Relaxed point defects in PbZrO3 (Pbam)

Each is one defect in a periodic cell, named by the atoms that it adds and removes. Nearby atoms may have rearranged, and its site needn't be the most stable one. Unless it was free, the lattice is the bulk crystal's, which may come from another functional.

One interstitial S atom (O48Pb16SZr16, charge +6), loosely relaxed in r2SCAN:
81
Lattice="-5.9167 0 8.221 5.9167 0 8.221 0 11.8255 0" pbc="T T T"
O 0.092 2.898 1.657
O -0.169 9.035 1.934
Zr -1.404 7.374 2.039
Zr -1.474 1.518 2.13
Zr 1.392 4.435 2.185
O -0.053 5.864 2.295
O -0.008 0.045 2.408
Pb -1.175 10.263 3.941
Pb 1.273 1.236 4.134
Pb 1.805 7.431 4.077
O -1.643 7.727 4.138
O 1.334 10.087 4.095
O -1.296 1.937 4.168
O 1.311 3.934 4.168
Pb -1.457 4.543 4.301
O -3.045 5.936 5.779
O 2.873 6.016 5.887
O -0.076 11.824 5.886
O -0.122 5.74 5.963
O -3.088 0.127 6.061
O 2.898 0.074 6.053
Zr -1.582 1.4 6.089
Zr 1.618 4.494 6.061
Zr -1.415 7.35 6.145
Zr 1.511 10.322 6.142
Zr -4.366 10.324 6.204
O -2.714 3.237 6.424
O 2.833 8.798 6.401
O 3.102 3.094 6.474
O -3.052 8.773 6.501
O -0.11 8.889 6.56
O 0.17 2.833 6.708
Pb 2.053 1.106 8.22
O 4.534 1.154 8.219
Pb -4.723 1.457 8.22
O -1.104 1.757 8.219
S -0.148 3.16 8.219
Pb 4.554 4.208 8.221
O 1.053 4.275 8.218
Pb -2.191 4.584 8.217
O -4.286 4.826 8.219
O -1.849 6.737 8.218
O 4.294 7.179 8.22
Pb -4.246 7.484 8.22
Pb 1.783 7.592 8.22
Pb 4.655 10.248 8.221
Pb -1.144 10.25 8.22
O 1.301 10.642 8.219
O -4.772 10.656 8.219
O 0.171 2.832 9.73
O -3.046 8.778 9.931
O -0.108 8.888 9.878
O 3.101 3.093 9.965
O -2.71 3.243 10.018
O 2.837 8.8 10.038
Zr -4.365 10.324 10.234
Zr -1.581 1.4 10.35
Zr -1.416 7.351 10.294
Zr 1.511 10.319 10.297
O -3.09 0.13 10.374
O 2.895 0.076 10.384
Zr 1.617 4.496 10.376
O -0.127 5.736 10.469
O -0.074 0.001 10.553
O 2.873 6.014 10.553
O -3.053 5.945 10.657
Pb -1.459 4.54 12.131
Pb 1.273 1.235 12.305
O -1.299 1.939 12.27
O 1.302 3.935 12.267
O -1.643 7.724 12.301
O 1.331 10.083 12.342
Pb 1.806 7.43 12.37
Pb -1.176 10.261 12.501
O -0.006 0.047 14.029
O -0.045 5.872 14.148
Zr -1.475 1.518 14.309
Zr 1.392 4.433 14.251
Zr -1.403 7.374 14.402
O -0.173 9.039 14.505
O 0.091 2.898 14.782

One interstitial S atom (O48Pb16SZr16, charge -1, atomic moments summing to 0.8 μB), relaxed in r2SCAN:
81
Lattice="-5.9167 0 8.221 5.9167 0 8.221 0 11.8255 0" pbc="T T T"
O -0.172 8.995 1.766
O 0.133 2.889 1.857
Zr 1.411 4.498 2.03
Zr -1.425 7.424 2.033
Zr 1.496 10.392 2.11
O 0 5.961 2.185
O 0.003 0.04 2.426
O -1.579 1.779 4.101
Pb 0.924 1.786 4.095
O 1.644 4.258 4.103
Pb -1.829 4.484 4.099
Pb 1.772 7.38 4.108
O -1.662 7.803 4.101
O 1.02 9.738 4.089
Pb -1.227 10.35 4.126
S 2.957 0.006 4.376
O -2.956 5.917 5.728
O 0 0.048 5.791
O 2.962 5.915 5.919
O 0.006 5.967 6.023
Zr 1.483 10.385 6.104
O -2.957 0.006 6.205
Zr -1.558 1.482 6.201
Zr 1.415 4.496 6.176
Zr -1.433 7.418 6.173
Zr -4.359 10.358 6.201
O 0.145 2.877 6.332
O 3.142 3.068 6.338
O 2.769 8.766 6.329
O -0.213 9.03 6.404
O -2.778 3.106 6.455
O -3.142 8.731 6.455
O 2.962 0.004 6.706
Pb 4.168 4.36 8.149
O -1.134 1.185 8.236
O 4.831 1.194 8.203
Pb 1.263 1.465 8.173
O -4.148 4.779 8.208
O 1.777 4.792 8.215
O -1.772 7.061 8.208
O 4.139 7.055 8.216
Pb 1.747 7.477 8.153
Pb 4.651 10.373 8.173
O 1.087 10.644 8.202
O -4.786 10.652 8.236
Pb -4.641 1.476 8.278
Pb -1.746 4.356 8.297
Pb -4.173 7.484 8.297
Pb -1.277 10.366 8.275
O -2.961 0.009 9.958
O 0.165 2.851 9.984
O 3.124 3.091 9.959
O 2.788 8.744 9.966
O -2.79 3.068 10.099
O -3.131 8.77 10.101
O -0.137 8.952 10.077
O 2.96 0.004 10.188
Zr 4.358 1.478 10.229
Zr 1.556 10.361 10.229
Zr -1.498 1.448 10.331
Zr 1.425 4.415 10.252
Zr -1.412 7.342 10.251
O 0.005 5.884 10.402
O -2.956 5.917 10.495
O -0.001 11.805 10.645
O 2.959 5.919 10.689
Pb 1.224 1.486 12.348
O -1.023 2.101 12.311
O 1.662 4.036 12.32
Pb -1.773 4.463 12.321
Pb 1.828 7.354 12.319
O -1.643 7.579 12.324
Pb -0.923 10.049 12.319
O 1.579 10.062 12.322
O 0.002 11.794 14.011
O -0.001 5.878 14.243
Zr -1.484 1.453 14.326
Zr 1.432 4.422 14.393
Zr -1.415 7.342 14.398
O 0.207 2.814 14.628
O -0.148 8.964 14.551

One interstitial S atom (O48Pb16SZr16, charge +1, atomic moments summing to 0.8 μB), loosely relaxed in r2SCAN:
81
Lattice="-5.9167 0 8.221 5.9167 0 8.221 0 11.8255 0" pbc="T T T"
O -0.218 9.017 1.718
O 0.19 2.843 1.867
Zr 1.437 4.503 2.02
Zr -1.432 7.406 2.039
Zr 1.476 10.345 2.107
O 0.004 5.948 2.17
O -0.011 0.03 2.43
Pb 0.919 1.74 4.032
O -1.457 1.826 4.089
O 1.624 4.154 4.092
Pb -1.819 4.464 4.056
Pb 1.752 7.358 4.107
O -1.642 7.795 4.092
O 1.013 9.741 4.067
Pb -1.264 10.391 4.06
S 2.965 -0.001 4.757
O -2.946 5.909 5.736
O -0.007 0.021 5.78
O 2.971 5.909 5.849
O 0.025 5.959 6.019
Zr 1.338 10.249 6.131
O -2.942 11.816 6.084
Zr -1.552 1.468 6.188
Zr 1.431 4.475 6.157
Zr -1.464 7.366 6.15
Zr -4.363 10.372 6.191
O 0.181 2.83 6.343
O 3.174 3.082 6.338
O 2.72 8.734 6.325
O -2.772 3.092 6.431
O -3.173 8.72 6.411
O 2.972 11.818 6.441
O -0.265 9.012 6.465
O -1.197 1.14 8.247
O 4.82 1.176 8.205
Pb 1.213 1.523 8.167
Pb -1.729 4.36 8.247
Pb 4.174 4.42 8.176
O -4.121 4.799 8.205
O 1.793 4.786 8.202
O -1.798 7.056 8.205
O 4.12 7.06 8.202
Pb 1.737 7.412 8.184
Pb 4.7 10.324 8.176
O -4.718 10.685 8.246
O 1.093 10.652 8.2
Pb -4.625 1.534 8.287
Pb -4.194 7.475 8.251
Pb -1.296 10.318 8.288
O 0.208 2.83 9.93
O 3.149 3.109 9.999
O 2.765 8.73 10.001
O -2.768 3.082 10.058
O -3.153 8.753 10.067
O -0.192 9.001 10.098
Zr 4.358 1.48 10.203
Zr -1.439 7.34 10.239
Zr 1.557 10.359 10.199
O 2.962 0.002 10.276
Zr -1.476 1.494 10.328
Zr 1.429 4.436 10.259
O -0.006 5.893 10.389
O -2.96 0.009 10.538
O -2.955 5.917 10.579
O 2.961 5.918 10.638
O 0.02 11.817 10.654
Pb 1.261 1.438 12.281
O -1.015 2.1 12.289
O 1.639 4.045 12.312
Pb -1.751 4.496 12.317
Pb 1.821 7.379 12.294
O -1.621 7.687 12.314
O 1.455 10.012 12.308
Pb -0.921 10.087 12.26
O 0.032 0.013 14
O 0.001 5.91 14.239
Zr -1.341 1.591 14.355
Zr 1.465 4.472 14.369
Zr -1.433 7.364 14.381
O -0.2 9.029 14.548
O 0.236 2.854 14.705

One interstitial S atom (O48Pb16SZr16, charge +3, atomic moments summing to 0.8 μB), loosely relaxed in r2SCAN:
81
Lattice="-5.9167 0 8.221 5.9167 0 8.221 0 11.8255 0" pbc="T T T"
O 0.116 2.86 1.885
O -0.319 9.097 1.928
Zr 1.385 4.472 2.074
Zr -1.424 7.37 2.056
Zr 1.467 10.293 2.056
O 0.08 6.019 2.231
O 0.026 0.079 2.333
Pb 1.082 1.497 4.017
Pb -1.223 10.272 4.034
O -1.417 1.755 4.136
O 1.648 4.104 4.11
Pb 1.768 7.353 4.062
O -1.654 7.78 4.127
O 1.255 10.033 4.119
Pb -1.773 4.38 4.219
O 3.023 5.86 5.794
O -2.88 5.841 5.852
O 0.108 0.119 5.952
O 0.061 5.992 6.043
Zr 1.492 10.261 6.147
O -2.955 11.801 6.077
Zr 1.423 4.478 6.158
Zr -1.422 7.388 6.168
Zr -4.404 10.325 6.196
O 2.956 11.78 6.161
Zr -1.491 1.46 6.271
O 0.087 2.924 6.337
O -2.874 3.015 6.343
O -3.22 8.663 6.331
O 2.737 8.684 6.367
O -0.248 9.058 6.399
O 3.053 3.007 6.475
Pb 1.485 1.336 7.589
O 4.673 1.188 8.23
Pb 4.142 4.272 8.209
Pb -1.793 4.455 8.176
O -4.148 4.823 8.229
O 1.777 4.833 8.232
O -1.806 7.082 8.231
O 4.13 7.079 8.232
Pb -4.197 7.424 8.244
Pb 1.716 7.373 8.168
Pb -1.241 10.324 8.211
Pb 4.621 10.361 8.196
O -4.788 10.577 8.223
O 1.158 10.626 8.244
O -1.252 1.182 8.287
Pb -4.826 1.446 8.354
O -2.839 3.131 10.006
O 3.074 3.079 10.012
O 2.712 8.638 10.083
O -3.224 8.668 10.1
O -0.302 9.141 10.123
O 0.183 2.743 10.196
Zr 4.326 1.438 10.303
Zr -1.816 1.472 10.275
S 1.133 1.506 10.318
Zr 1.531 4.608 10.324
Zr -1.441 7.394 10.284
Zr 1.562 10.209 10.26
O -0.007 5.922 10.394
O 3.012 11.673 10.4
O -3.033 11.772 10.359
O 0.152 0.305 10.523
O -2.923 5.898 10.664
O 3.018 5.892 10.673
O -1.556 1.781 12.291
O 1.651 4.111 12.349
Pb -1.813 4.467 12.302
O -1.623 7.78 12.335
O 1.258 10.035 12.323
Pb 1.79 7.442 12.449
Pb -1.173 10.16 12.442
Pb 1.552 1.599 13.043
O 0.035 0.052 14.13
O 0.077 6.028 14.217
Zr -1.514 1.445 14.287
Zr 1.394 4.525 14.41
Zr -1.45 7.363 14.413
O -0.284 9.089 14.5
O 0.131 2.866 14.558

One interstitial S atom (O48Pb16SZr16, charge +5, atomic moments summing to 0.9 μB), relaxed in r2SCAN:
81
Lattice="-5.9167 0 8.221 5.9167 0 8.221 0 11.8255 0" pbc="T T T"
O 0.204 2.759 1.76
O -0.085 8.913 1.755
Zr -1.387 1.45 1.973
Zr 1.39 4.44 2.064
Zr -1.442 7.412 2.051
O -0.139 5.812 2.194
O -0.049 11.743 2.477
Pb 1.226 1.472 4.116
O -1.25 1.816 4.11
O 1.479 4.073 4.109
Pb -1.618 4.743 4.109
Pb 1.669 7.339 4.111
O -1.668 7.618 4.109
O 1.573 10.009 4.111
Pb -1.313 10.465 4.109
O -0.051 11.74 5.745
O 2.859 5.958 5.792
O -3.019 0.077 5.879
O -3.036 5.907 5.877
O 2.945 0.031 6.043
O -0.14 5.812 6.023
Zr -4.309 10.252 6.113
Zr -1.389 1.449 6.246
Zr 1.389 4.44 6.156
Zr -1.442 7.412 6.167
Zr 1.479 10.386 6.249
O -2.847 2.976 6.286
Zr 4.247 1.586 6.363
O 3.078 3.118 6.415
O 2.868 8.833 6.448
O 0.205 2.756 6.455
O -3.036 8.793 6.532
O -0.084 8.911 6.464
Pb -4.571 1.553 8.095
Pb -1.788 4.545 8.054
O -4.757 10.793 8.133
O -1.18 1.01 8.239
O 4.736 1.01 8.202
O -4.208 4.734 8.197
O 1.707 4.729 8.243
O -1.761 6.988 8.237
O 4.156 6.987 8.204
Pb 1.726 7.433 8.166
Pb 4.667 10.192 8.175
Pb 1.344 1.55 8.343
Pb -4.19 7.432 8.276
Pb -1.248 10.191 8.264
O 1.16 10.792 8.308
Pb 4.13 4.544 8.387
O 2.88 8.793 9.908
O -2.84 3.116 10.02
O -3.047 8.837 9.999
Zr -1.669 1.586 10.078
O 0.146 2.706 10.082
O -0.119 8.968 10.061
O 3.069 2.975 10.155
Zr -4.44 10.388 10.19
Zr 1.336 4.438 10.26
Zr -1.439 7.388 10.261
Zr 1.608 10.252 10.329
O -2.966 0.026 10.398
O -0.131 5.821 10.534
O 2.902 0.074 10.565
O 2.881 5.907 10.562
O -3.058 5.96 10.647
O -0.097 11.768 11.072
S 0.018 0.763 12.333
O -1.292 1.565 12.331
Pb 2.366 1.965 12.33
O 1.571 4.091 12.331
Pb -1.765 4.68 12.332
Pb 1.711 7.287 12.33
O -1.737 7.703 12.331
O 1.628 9.864 12.332
Pb -1.95 10.071 12.32
O -0.102 11.764 13.591
O -0.133 5.82 14.127
Zr 1.336 4.439 14.401
Zr -1.439 7.389 14.401
O 0.147 2.706 14.58
O -0.116 8.963 14.605

One interstitial Mg atom (MgO48Pb16Zr16, charge +2), loosely relaxed in r2SCAN:
81
Lattice="-5.9167 0 8.221 5.9167 0 8.221 0 11.8255 0" pbc="T T T"
O 0.15 2.902 1.906
O -0.279 9.13 1.904
Zr 1.404 4.52 2.087
Zr -1.43 7.398 2.06
O 0.081 6.033 2.209
O 0.137 0.139 2.307
O 1.644 4.171 4.136
Pb -1.775 4.41 4.076
Pb 1.834 7.412 4.101
O -1.605 7.8 4.115
O 1.29 9.996 4.109
Pb -1.144 10.307 4.05
O -1.437 1.777 4.152
Pb 1.211 1.516 4.719
O -2.909 5.875 5.773
O 3.002 5.909 5.828
O -0.035 11.81 5.877
O 2.808 0.092 6.019
Zr 4.328 1.451 6.15
O 0.016 5.945 6.061
Zr -4.399 10.243 6.142
O -3.056 0.037 6.166
Zr -1.581 1.441 6.177
Zr 1.427 4.527 6.184
Zr -1.433 7.376 6.153
Zr 1.499 10.284 6.175
O 3.116 3.088 6.321
O 0.235 2.785 6.352
O -3.141 8.7 6.385
O 2.772 8.724 6.371
O -0.197 9.009 6.413
O -2.855 3.027 6.485
Pb -4.68 1.346 7.575
O -1.136 1.164 8.225
O 4.638 1.23 8.194
Pb 4.193 4.3 8.225
O -4.135 4.832 8.228
O 1.82 4.781 8.229
O -1.789 7.055 8.225
O 4.167 7.094 8.227
Pb -4.165 7.418 8.228
Pb 1.755 7.423 8.222
Pb -1.213 10.309 8.211
Pb 4.705 10.355 8.226
O -4.741 10.526 8.211
O 1.19 10.647 8.226
Pb 1.237 1.479 8.308
Pb -1.821 4.357 8.264
O 3.138 3.085 10.049
O -2.934 2.907 10.061
O 0.16 2.87 10.087
O -3.171 8.684 10.114
O 2.731 8.681 10.068
O -0.252 9.07 10.119
Mg -4.364 1.518 10.239
O -3.004 0.059 10.33
Zr -1.435 1.445 10.277
Zr 4.408 1.475 10.297
Zr 1.458 4.465 10.277
Zr -1.398 7.342 10.261
Zr -4.39 10.309 10.266
Zr 1.568 10.35 10.266
O 0.127 6.007 10.421
O 3.05 11.751 10.377
O 0.079 0.043 10.559
O -2.852 5.824 10.609
O 3.032 5.891 10.674
Pb -1.135 10.175 12.237
Pb 1.156 1.523 12.266
O -1.312 1.767 12.327
O 1.681 4.072 12.328
Pb 1.801 7.337 12.281
O -1.621 7.758 12.323
O 1.297 10.029 12.321
Pb -1.814 4.423 12.407
O 0.088 0.117 14.201
O 0.049 5.968 14.219
Zr 1.441 4.501 14.372
Zr -1.415 7.379 14.402
O 0.14 2.888 14.5
O -0.24 9.068 14.527

One interstitial Mg atom (MgO48Pb16Zr16), relaxed in r2SCAN:
81
Lattice="-5.9167 0 8.221 5.9167 0 8.221 0 11.8255 0" pbc="T T T"
O -0.116 8.922 1.715
Zr -1.407 7.363 2.042
Zr -1.499 1.426 2.107
O 0.013 5.884 2.148
Zr 1.477 10.299 2.121
O 0.163 2.763 2.305
O -0.186 11.675 2.362
Pb 1.433 1.653 4.048
Pb -1.768 4.369 3.977
O -1.867 1.659 4.132
O 1.753 4.077 4.072
Pb 1.805 7.309 4.11
O -1.549 7.753 4.07
O 1.304 10.025 4.149
Pb -1.187 10.359 4.258
O -2.931 5.923 5.736
O 2.944 5.944 5.799
O -0.079 11.78 5.826
O 0.051 5.919 5.957
Zr -1.445 1.482 6.141
O 0.159 2.804 6.142
Zr -1.41 7.313 6.104
Zr 1.436 4.419 6.169
Zr -4.439 4.479 6.245
O -3.119 8.729 6.238
Zr 1.538 10.341 6.167
O -3.029 11.812 6.227
O 3.164 3.15 6.322
O 2.798 0.127 6.351
O -0.139 8.971 6.351
O -2.8 3.102 6.512
O 2.842 8.8 6.454
Mg -3.194 0.165 8.218
O -1.42 1.153 8.219
Pb 1.51 1.235 8.214
O 4.601 1.606 8.218
Pb -4.917 2.229 8.221
Pb -1.678 4.34 8.219
Pb 4.235 4.265 8.216
O 1.645 4.685 8.219
O -3.825 5.173 8.219
O 4.139 7.03 8.219
O -1.645 7.314 8.217
Pb 1.811 7.391 8.227
Pb -4.154 7.537 8.22
Pb -1.151 9.921 8.223
Pb 4.765 10.27 8.234
O -4.546 10.529 8.218
O 1.102 10.656 8.218
O -2.793 3.106 9.926
O 2.86 8.818 9.971
O 2.789 0.137 10.085
O 3.179 3.164 10.116
O -0.124 8.957 10.076
Zr -4.44 4.478 10.195
O -3.11 8.735 10.194
O -3.036 11.818 10.209
Zr -1.444 1.48 10.295
O 0.171 2.792 10.296
Zr 1.435 4.42 10.271
Zr -1.413 7.313 10.338
Zr 1.538 10.342 10.272
O 0.032 5.899 10.474
O 2.929 5.958 10.633
O -0.085 11.771 10.613
O -2.939 5.927 10.701
Pb -1.186 10.363 12.193
O -1.872 1.656 12.303
Pb 1.803 7.313 12.349
O 1.307 10.021 12.287
Pb 1.429 1.653 12.394
O 1.754 4.078 12.365
O -1.545 7.751 12.368
Pb -1.768 4.368 12.454
O 0.152 2.775 14.132
O -0.174 11.689 14.058
Zr -1.499 1.427 14.33
O 0.026 5.898 14.29
Zr 1.473 10.3 14.319
Zr -1.406 7.366 14.399
O -0.127 8.935 14.717

One interstitial Mg atom (MgO48Pb16Zr16, charge +1, atomic moments summing to 0.6 μB), relaxed in r2SCAN:
81
Lattice="-5.9167 0 8.221 5.9167 0 8.221 0 11.8255 0" pbc="T T T"
O 0.109 2.892 1.937
O -0.265 9.103 1.914
Zr 1.415 4.5 2.075
Zr -1.421 7.394 2.056
Mg 1.494 1.499 2.222
O 0.084 6.019 2.22
O 0.071 0.094 2.32
Pb -1.145 10.376 4.001
O -1.689 1.772 4.118
O 1.691 4.186 4.129
Pb -1.75 4.394 4.065
Pb 1.813 7.383 4.113
O -1.629 7.771 4.115
O 1.293 9.98 4.102
Pb 1.465 1.552 4.965
O -2.826 5.785 5.83
O 3.04 5.905 5.818
O -0.065 11.789 5.824
O 0.136 6.09 6.003
O 3.068 11.68 5.98
Zr -1.548 1.462 6.132
Zr -1.431 7.39 6.149
O -3.018 0.006 6.221
Zr 4.426 1.446 6.162
O -0.041 3.042 6.238
Zr 1.403 4.552 6.173
Zr -4.391 10.263 6.15
Zr 1.52 10.265 6.153
O 3.14 3.104 6.34
O 2.732 8.669 6.347
O -3.16 8.679 6.378
O -0.196 9.019 6.449
O -2.959 2.938 6.561
Pb -4.545 1.388 7.633
O -1.112 1.184 8.209
O 4.583 1.175 8.202
Pb -1.814 4.324 8.226
Pb 4.179 4.315 8.201
O -4.157 4.834 8.232
O 1.776 4.81 8.212
O -1.778 7.056 8.217
O 4.175 7.125 8.224
Pb -4.159 7.4 8.242
Pb 1.726 7.404 8.226
Pb -1.224 10.333 8.19
Pb 4.68 10.376 8.233
O -4.756 10.507 8.21
O 1.21 10.709 8.203
Pb 1.312 1.404 8.256
O -2.983 2.88 10.041
O 3.092 3.075 9.973
O -0.224 9.051 10.05
O 0.074 2.942 10.114
O -3.155 8.693 10.088
O 2.711 8.668 10.102
O -3.032 0.057 10.326
Zr -1.44 1.454 10.263
Zr 4.374 1.475 10.282
Zr 1.44 4.45 10.272
Zr -1.395 7.354 10.256
Zr -4.387 10.296 10.255
Zr 1.529 10.338 10.264
O 0.153 6.042 10.42
O 3.019 11.735 10.381
O 0.046 0.03 10.592
O -2.845 5.819 10.59
O 3.039 5.876 10.654
Pb 1.232 1.494 12.235
Pb 1.808 7.373 12.233
O -1.353 1.775 12.324
O 1.69 4.066 12.329
O -1.606 7.765 12.316
O 1.304 10.022 12.324
Pb -1.179 10.213 12.325
Pb -1.802 4.407 12.4
O 0.159 0.154 14.17
O 0.091 6.004 14.236
Zr 1.439 4.494 14.366
Zr -1.41 7.381 14.396
O -0.279 9.119 14.495
O 0.116 2.909 14.581

One interstitial Li atom (LiO48Pb16Zr16, charge +1), loosely relaxed in r2SCAN:
81
Lattice="-5.9167 0 8.221 5.9167 0 8.221 0 11.8255 0" pbc="T T T"
O 0.128 2.887 1.824
O -0.179 9.021 1.782
Zr 1.416 4.497 2.088
Zr -1.429 7.396 2.053
O 0.001 5.95 2.229
O -0.024 0.005 2.429
Pb 1.136 1.468 4.096
O -1.334 1.845 4.101
O 1.605 4.07 4.119
Pb -1.814 4.447 4.084
Pb 1.796 7.394 4.142
O -1.629 7.776 4.1
O 1.32 10.003 4.115
Pb -1.157 10.379 4.128
O 0.002 0.016 5.79
O -2.97 5.923 5.781
O 2.951 5.92 5.801
O 2.949 0.01 6.004
O -0.022 5.901 5.992
Zr -1.534 1.499 6.145
Zr -1.438 7.353 6.134
Zr -4.407 10.355 6.145
O -2.968 0.01 6.186
Zr 4.351 1.474 6.16
Zr 1.408 4.451 6.166
Zr 1.551 10.372 6.158
O 0.158 2.825 6.437
O -2.789 3.11 6.365
O 3.103 3.082 6.405
O -3.155 8.735 6.374
O 2.785 8.754 6.401
O -0.157 8.971 6.39
Li -2.983 0.012 8.221
O -1.304 1.161 8.219
O 4.707 1.196 8.219
Pb 1.181 1.535 8.219
Pb -4.846 1.822 8.218
Pb -1.779 4.352 8.218
Pb 4.133 4.384 8.217
O -4.189 4.685 8.218
O 1.756 4.795 8.218
O -1.759 7.13 8.219
O 4.141 7.057 8.219
Pb -4.155 7.511 8.223
Pb 1.767 7.452 8.223
Pb -1.088 10.06 8.221
Pb 4.724 10.321 8.222
O -4.636 10.681 8.218
O 1.187 10.651 8.218
O 0.16 2.824 10
O 3.108 3.089 10.034
O 2.793 8.763 10.032
O -0.151 8.966 10.045
O -2.785 3.114 10.072
O -3.147 8.743 10.06
O -2.971 0.014 10.247
Zr -1.533 1.498 10.292
Zr 4.35 1.474 10.278
Zr 1.407 4.453 10.271
Zr -1.44 7.355 10.306
Zr -4.407 10.354 10.293
Zr 1.551 10.373 10.28
O 2.945 0.015 10.434
O -0.031 5.893 10.443
O 0 0.016 10.647
O 2.945 5.926 10.634
O -2.974 5.927 10.656
Pb 1.138 1.467 12.34
O -1.336 1.843 12.337
O 1.605 4.071 12.317
Pb -1.811 4.447 12.347
Pb 1.795 7.394 12.306
O -1.629 7.777 12.339
O 1.32 10.002 12.321
Pb -1.156 10.377 12.317
O -0.021 0.007 14.007
O 0.011 5.958 14.208
Zr 1.417 4.496 14.349
Zr -1.429 7.394 14.387
O 0.125 2.889 14.613
O -0.184 9.025 14.653

One interstitial Li atom (LiO48Pb16Zr16, charge -1), loosely relaxed in r2SCAN:
81
Lattice="-5.9167 0 8.221 5.9167 0 8.221 0 11.8255 0" pbc="T T T"
O -0.095 8.917 1.769
O 0.179 2.821 2.045
Zr 1.438 4.452 2.006
Zr -1.401 7.373 2.063
O -0.003 5.883 2.219
O -0.17 11.671 2.237
O -1.495 1.609 4.099
Pb 1.007 1.78 4.107
O 1.708 4.06 4.097
Pb -1.815 4.461 4.055
Pb 1.856 7.386 4.147
O -1.61 7.726 4.101
O 1.533 10.246 4.1
Pb -1.189 10.393 4.114
O 2.978 5.899 5.736
O -2.921 5.896 5.771
O 0.068 5.95 5.975
O -0.125 11.711 5.956
O 2.878 0.069 6.119
O 0.146 2.856 6.139
Zr -1.396 7.366 6.139
Zr -1.517 1.447 6.218
Zr 1.445 4.446 6.188
Zr 1.537 10.353 6.187
O -3.134 8.738 6.328
O -3.095 0.173 6.375
O 3.15 3.117 6.438
O 2.754 8.694 6.397
O -0.128 8.953 6.422
O -2.8 3.081 6.45
Pb -4.545 1.317 8.061
O -1.133 1.215 8.246
O 4.763 1.202 8.176
Pb 4.179 4.349 8.206
Pb -1.748 4.36 8.19
O -4.142 4.793 8.208
O 1.768 4.791 8.212
O -1.783 7.023 8.188
O 4.129 7.025 8.229
Pb -4.191 7.487 8.162
Pb -1.18 10.332 8.17
O -4.736 10.68 8.163
Pb 1.375 1.324 8.321
Pb 1.731 7.478 8.264
Pb 4.743 10.333 8.266
O 1.194 10.684 8.262
O 3.169 3.134 10.007
O -2.722 3.154 10.001
O -3.121 8.738 9.981
O -0.147 8.951 9.953
O 2.757 0.25 10.082
O 2.818 8.772 10.073
Zr 4.41 1.448 10.198
O 0.187 2.81 10.162
Zr -1.435 7.364 10.228
Zr -4.379 10.347 10.239
O -3.062 0.093 10.298
Zr -1.498 1.48 10.285
Zr 1.415 4.415 10.272
O -0.009 5.896 10.382
Zr 1.522 10.326 10.397
O 2.958 5.926 10.65
O 0.021 0.016 10.652
O -2.972 5.924 10.684
Pb 1.475 1.267 12.262
O -1.768 1.667 12.318
O 1.696 4.134 12.318
Pb -1.812 4.414 12.288
O -1.569 7.681 12.322
Pb -0.893 10.06 12.323
O 2.312 10.752 12.317
Li -2.94 11.73 12.315
Pb 1.786 7.29 12.35
O 0.051 0.047 14.006
Zr 1.522 10.337 14.243
Zr -1.494 1.483 14.346
O 0.052 5.949 14.252
Zr 1.424 4.404 14.36
Zr -1.417 7.359 14.417
O 0.133 2.861 14.512
O -0.167 8.969 14.694

One interstitial P atom (O48PPb16Zr16, charge -3), loosely relaxed in r2SCAN:
81
Lattice="-5.9167 0 8.221 5.9167 0 8.221 0 11.8255 0" pbc="T T T"
O -0.012 11.822 1.726
Zr 1.429 4.465 2.026
Zr -1.443 7.362 2.03
O 0.225 2.793 2.119
O -0.228 9.026 2.118
O -0.012 5.909 2.27
O -1.287 1.404 4.109
Pb 1.326 1.719 4.11
O 1.7 4.137 4.109
Pb -1.782 4.556 4.105
Pb 1.766 7.265 4.115
O -1.714 7.692 4.11
Pb -1.341 10.105 4.109
O 1.276 10.423 4.11
O -2.918 5.894 5.911
O -0.007 5.912 5.949
O 2.899 5.935 5.919
O 0.216 2.796 6.102
O -0.236 9.03 6.1
Zr -1.52 1.451 6.17
O -2.749 3.116 6.189
Zr 1.429 4.461 6.191
Zr -1.444 7.359 6.192
O 2.733 8.711 6.197
Zr 1.505 10.375 6.172
O -3.012 0.025 6.27
O 3.205 3.157 6.315
O -3.221 8.67 6.315
O 2.993 11.803 6.268
O -0.011 11.823 6.494
Pb 1.174 1.467 8.186
O -1.319 1.818 8.236
O 4.601 1.819 8.205
Pb -1.763 4.129 8.249
Pb 4.148 4.131 8.19
O -4.258 4.456 8.213
O 1.656 4.453 8.227
O -1.669 7.366 8.226
O 4.248 7.37 8.215
Pb -4.163 7.701 8.192
O -4.617 10.009 8.205
O 1.298 10.008 8.237
Pb -1.19 10.36 8.169
Pb -4.743 1.47 8.253
Pb 1.758 7.7 8.25
Pb 4.727 10.361 8.268
O -0.012 11.823 9.526
O -2.704 3.165 10.13
O 2.701 8.676 10.125
O 2.901 0.032 10.171
O 3.175 3.122 10.248
O -3.175 8.718 10.244
O -2.926 11.81 10.174
Zr 4.399 1.452 10.268
Zr 1.425 4.51 10.269
O -0.021 5.902 10.264
Zr -1.442 7.322 10.269
Zr -4.41 10.376 10.27
Zr -1.421 1.403 10.392
O 0.242 2.791 10.414
O -0.241 9.024 10.426
Zr 1.405 10.423 10.392
O -3.02 5.938 10.528
O 2.994 5.898 10.524
P -0.008 0.002 12.331
O -2.088 1.941 12.33
Pb 1.743 1.86 12.322
Pb -1.804 4.26 12.322
O 1.654 4.355 12.33
O -1.675 7.465 12.332
Pb 1.79 7.57 12.336
O 2.075 9.891 12.332
Pb -1.758 9.958 12.337
O 0.238 2.792 14.249
O -0.247 9.026 14.237
Zr -1.423 1.404 14.269
Zr 1.404 10.422 14.271
Zr 1.427 4.505 14.391
O -0.006 5.913 14.398
Zr -1.44 7.317 14.393
O -0.01 -0.001 15.136
